Relaxed structures from a DFT study of the reaction MoO2Cl2* → MoOCl2* + O* on Mo(110) precovered with 5.3 H per nm²

They can include metastable forms and reference structures, such as a clean host or a free molecule. Learned potentials proposed many of the starting structures, and made any amorphous part.

A slab (H6Mo64), relaxed in rev-vdW-DF2 with the first 32 atoms held:
70
Lattice="10.9074 0 0 -3.6358 10.2836 0 0 0 22.5" pbc="T T F"
Mo 0 0 6
Mo 2.727 0 6
Mo 5.454 0 6
Mo 8.181 0 6
Mo -0.909 2.571 6
Mo 1.818 2.571 6
Mo 4.545 2.571 6
Mo 7.272 2.571 6
Mo -1.818 5.142 6
Mo 0.909 5.142 6
Mo 3.636 5.142 6
Mo 6.363 5.142 6
Mo -2.727 7.713 6
Mo 0 7.713 6
Mo 2.727 7.713 6
Mo 5.454 7.713 6
Mo 0.909 1.285 8.226
Mo 3.636 1.285 8.226
Mo 6.363 1.285 8.226
Mo 9.089 1.285 8.226
Mo 0 3.856 8.226
Mo 2.727 3.856 8.226
Mo 5.454 3.856 8.226
Mo 8.181 3.856 8.226
Mo -0.909 6.427 8.226
Mo 1.818 6.427 8.226
Mo 4.545 6.427 8.226
Mo 7.272 6.427 8.226
Mo -1.818 8.998 8.226
Mo 0.909 8.998 8.226
Mo 3.636 8.998 8.226
Mo 6.363 8.998 8.226
Mo 2.738 0.001 10.459
Mo 8.175 0.003 10.456
Mo 1.814 2.565 10.46
Mo 4.546 2.568 10.467
Mo 7.269 2.565 10.453
Mo 9.996 2.564 10.465
Mo 0.906 5.148 10.454
Mo 6.361 5.142 10.466
Mo 9.086 5.143 10.459
Mo 3.632 5.15 10.458
Mo 0.007 7.712 10.462
Mo 2.724 7.715 10.462
Mo 5.45 7.724 10.462
Mo 8.175 7.715 10.467
Mo 1.816 10.279 10.452
Mo 7.269 10.282 10.464
Mo 0.923 1.288 12.635
Mo 3.684 1.252 12.613
Mo 6.352 1.311 12.621
Mo 9.103 1.288 12.639
Mo -0.005 3.867 12.615
Mo 2.699 3.87 12.642
Mo 5.457 3.87 12.607
Mo 8.143 3.877 12.648
Mo -0.888 6.381 12.622
Mo 1.784 6.424 12.617
Mo 7.255 6.429 12.644
Mo 4.499 6.454 12.622
Mo -1.801 8.995 12.613
Mo 0.895 8.996 12.607
Mo 3.642 8.992 12.6
Mo 6.336 9.019 12.607
H -0.355 2.192 13.735
H 2.401 2.178 13.719
H 7.806 2.198 13.742
H 4.155 4.773 13.716
H 7.625 8.11 13.71
H 8.539 5.525 13.75
